Relaxed structures from a DFT study of a vacancy of Pt in free-standing monolayer 1T-PtSe2

They can include metastable forms and reference structures, such as a clean host or a free molecule. Learned potentials proposed many of the starting structures, and made any amorphous part.

A slab (Pt24Se50), relaxed in rev-vdW-DF2:
74
Lattice="18.5935 0 0 -9.2967 16.1024 0 0 0 19" pbc="T T F"
Se 16.403 1.264 7.638
Se 13.032 1.031 8.083
Se 14.92 4.301 8.083
Se 0.109 4.356 8.052
Se -1.865 7.539 8.142
Se 5.578 13.83 8.053
Se 1.835 13.948 8.143
Se 9.287 1.061 8.182
Se 3.788 4.337 8.183
Se 7.455 4.27 8.197
Se 11.175 4.283 8.164
Se 1.88 7.548 8.151
Se 5.606 7.498 8.168
Se 9.326 7.511 8.197
Se 13.021 7.53 8.182
Se 3.7 10.701 8.151
Se 7.435 10.653 8.183
Se -3.772 10.794 8.225
Se -0.029 10.752 8.165
Se -1.937 13.972 8.225
Se 5.455 1.076 8.278
Se 11.092 10.84 8.278
Se -5.713 14.033 8.392
Se 1.578 1.034 8.6
Se 9.191 14.219 8.6
Pt -1.771 3.148 9.241
Pt 5.685 16.062 9.242
Pt 13.076 3.186 9.405
Pt 0.013 6.462 9.442
Pt 3.707 12.86 9.443
Pt 7.399 0.011 9.541
Pt 9.326 3.204 9.51
Pt 1.929 3.341 9.5
Pt -3.69 6.413 9.459
Pt 7.461 6.428 9.508
Pt 11.185 6.424 9.51
Pt 3.738 6.474 9.5
Pt 5.559 9.629 9.5
Pt -1.888 9.678 9.49
Pt 1.836 9.675 9.492
Pt 12.987 9.689 9.541
Pt 7.368 12.762 9.5
Pt -0.029 12.898 9.49
Pt 1.897 16.092 9.459
Pt 5.59 3.242 9.557
Pt 9.284 9.64 9.557
Pt -3.779 12.917 9.595
Pt 3.611 0.041 9.758
Pt 11.068 12.954 9.759
Se 0.106 1.884 10.4
Se 7.718 15.069 10.4
Se 15.009 2.069 10.608
Se -1.796 5.262 10.722
Se 3.842 15.027 10.722
Se 11.234 2.13 10.775
Se 13.069 5.309 10.775
Se 1.862 5.45 10.817
Se 5.596 5.402 10.849
Se 9.326 5.351 10.835
Se -3.725 8.573 10.818
Se -0.029 8.591 10.803
Se 3.69 8.604 10.831
Se 7.417 8.555 10.849
Se -1.878 11.819 10.836
Se 1.842 11.832 10.803
Se 5.509 11.765 10.817
Se 0.01 15.042 10.818
Se 7.461 2.155 10.857
Se 3.718 2.272 10.947
Se 11.161 8.563 10.857
Se 9.188 11.746 10.948
Se -5.623 11.801 10.917
Se -3.735 15.072 10.917
Se -7.107 14.838 11.362

A slab (Pt24Se50, charge -1, net moment 1 μB), relaxed in rev-vdW-DF2:
74
Lattice="18.5935 0 0 -9.2967 16.1024 0 0 0 19" pbc="T T F"
Se 16.447 1.3 7.718
Se 13.045 1.048 8.106
Se 0.066 4.314 8.094
Se 14.873 4.332 8.081
Se -1.879 7.54 8.137
Se 3.709 10.702 8.147
Se 5.596 13.863 8.069
Se 1.855 13.955 8.145
Se 9.314 1.071 8.185
Se 3.762 4.292 8.191
Se 7.448 4.272 8.209
Se 11.157 4.299 8.169
Se 1.871 7.52 8.15
Se 5.591 7.487 8.176
Se 9.304 7.522 8.205
Se 12.989 7.55 8.17
Se -0.019 10.746 8.154
Se 7.431 10.672 8.184
Se -3.767 10.786 8.207
Se -1.906 13.969 8.221
Se 5.527 1.067 8.257
Se 11.081 10.85 8.264
Se -5.671 14.007 8.349
Se 1.81 1.028 8.379
Se 9.202 14.286 8.596
Pt -1.825 3.197 9.315
Pt 5.696 16.085 9.277
Pt 13.055 3.203 9.423
Pt -0.005 6.448 9.444
Pt 3.723 12.864 9.442
Pt 7.441 0.004 9.541
Pt 9.32 3.211 9.518
Pt 1.875 3.251 9.5
Pt -3.72 6.447 9.459
Pt 3.717 6.441 9.499
Pt 7.444 6.427 9.519
Pt 11.166 6.441 9.513
Pt 5.558 9.63 9.499
Pt -1.882 9.679 9.481
Pt 1.842 9.662 9.48
Pt 12.98 9.705 9.528
Pt 7.387 12.797 9.499
Pt -0.007 12.891 9.487
Pt 1.913 16.095 9.472
Pt 5.584 3.221 9.556
Pt 9.277 9.658 9.557
Pt -3.756 12.909 9.578
Pt 3.679 0.02 9.686
Pt 11.079 12.977 9.723
Se 7.769 15.113 10.404
Se -0.017 2.083 10.621
Se 14.964 2.094 10.652
Se -1.842 5.322 10.743
Se 3.854 15.023 10.735
Se 11.222 2.132 10.794
Se 13.048 5.335 10.779
Se 1.834 5.406 10.809
Se 5.575 5.382 10.849
Se 9.313 5.358 10.846
Se -3.732 8.604 10.815
Se -0.026 8.588 10.79
Se 3.686 8.587 10.823
Se -1.857 11.813 10.831
Se 1.86 11.819 10.794
Se 5.524 11.773 10.815
Se 0.042 15.025 10.83
Se 7.467 2.144 10.863
Se 3.701 2.216 10.907
Se 7.411 8.564 10.852
Se 11.155 8.585 10.855
Se -5.618 11.823 10.894
Se 9.205 11.779 10.93
Se -3.687 15.048 10.92
Se -7.101 14.895 11.282

A slab (Pt24Se50, charge -2), relaxed in rev-vdW-DF2:
74
Lattice="18.5935 0 0 -9.2967 16.1024 0 0 0 19" pbc="T T F"
Se 16.452 1.316 7.752
Se 13.051 1.055 8.122
Se 0.039 4.278 8.112
Se 14.837 4.35 8.065
Se -1.88 7.535 8.128
Se 1.871 7.501 8.148
Se 12.967 7.558 8.15
Se -0.006 10.742 8.149
Se 3.721 10.707 8.149
Se 5.613 13.893 8.088
Se 9.326 1.077 8.193
Se 3.733 4.254 8.204
Se 7.436 4.274 8.22
Se 11.137 4.308 8.168
Se 5.582 7.48 8.179
Se 9.288 7.53 8.207
Se 7.436 10.69 8.18
Se -3.756 10.779 8.196
Se 11.079 10.856 8.247
Se -1.881 13.967 8.228
Se 1.869 13.962 8.154
Se 1.923 0.989 8.272
Se 5.568 1.062 8.252
Se -5.631 13.993 8.328
Se 9.235 14.353 8.594
Pt 14.999 -0.001 9.309
Pt 16.717 3.238 9.337
Pt 13.037 3.216 9.426
Pt -0.009 6.431 9.439
Pt 14.858 6.466 9.447
Pt 3.739 12.871 9.447
Pt 1.828 3.166 9.5
Pt 9.312 3.215 9.526
Pt 3.705 6.417 9.5
Pt 7.433 6.43 9.527
Pt 11.152 6.452 9.508
Pt 5.564 9.637 9.5
Pt -1.871 9.672 9.474
Pt 1.852 9.652 9.473
Pt 12.982 9.712 9.515
Pt 7.411 12.837 9.5
Pt 0.011 12.884 9.492
Pt 1.92 16.099 9.485
Pt 5.574 3.208 9.561
Pt 9.277 9.674 9.553
Pt -3.733 12.898 9.574
Pt -1.829 16.101 9.553
Pt -7.501 12.989 9.691
Pt -5.555 16.096 9.663
Se 7.813 15.174 10.404
Se 14.934 2.12 10.672
Se -0.105 2.159 10.727
Se -1.864 5.352 10.749
Se 11.213 2.137 10.804
Se 1.818 5.36 10.796
Se 13.037 5.355 10.772
Se -3.73 8.615 10.807
Se -0.017 8.576 10.78
Se 3.687 8.574 10.82
Se 11.157 8.599 10.846
Se -1.838 11.8 10.832
Se 1.877 11.809 10.793
Se 5.539 11.785 10.821
Se 3.862 15.023 10.753
Se 7.465 2.139 10.872
Se 3.685 2.173 10.888
Se 5.561 5.371 10.852
Se 9.306 5.365 10.851
Se 7.412 8.576 10.851
Se -5.612 11.83 10.879
Se 9.225 11.808 10.912
Se -3.651 15.024 10.935
Se 0.062 15.009 10.85
Se -7.087 14.906 11.248
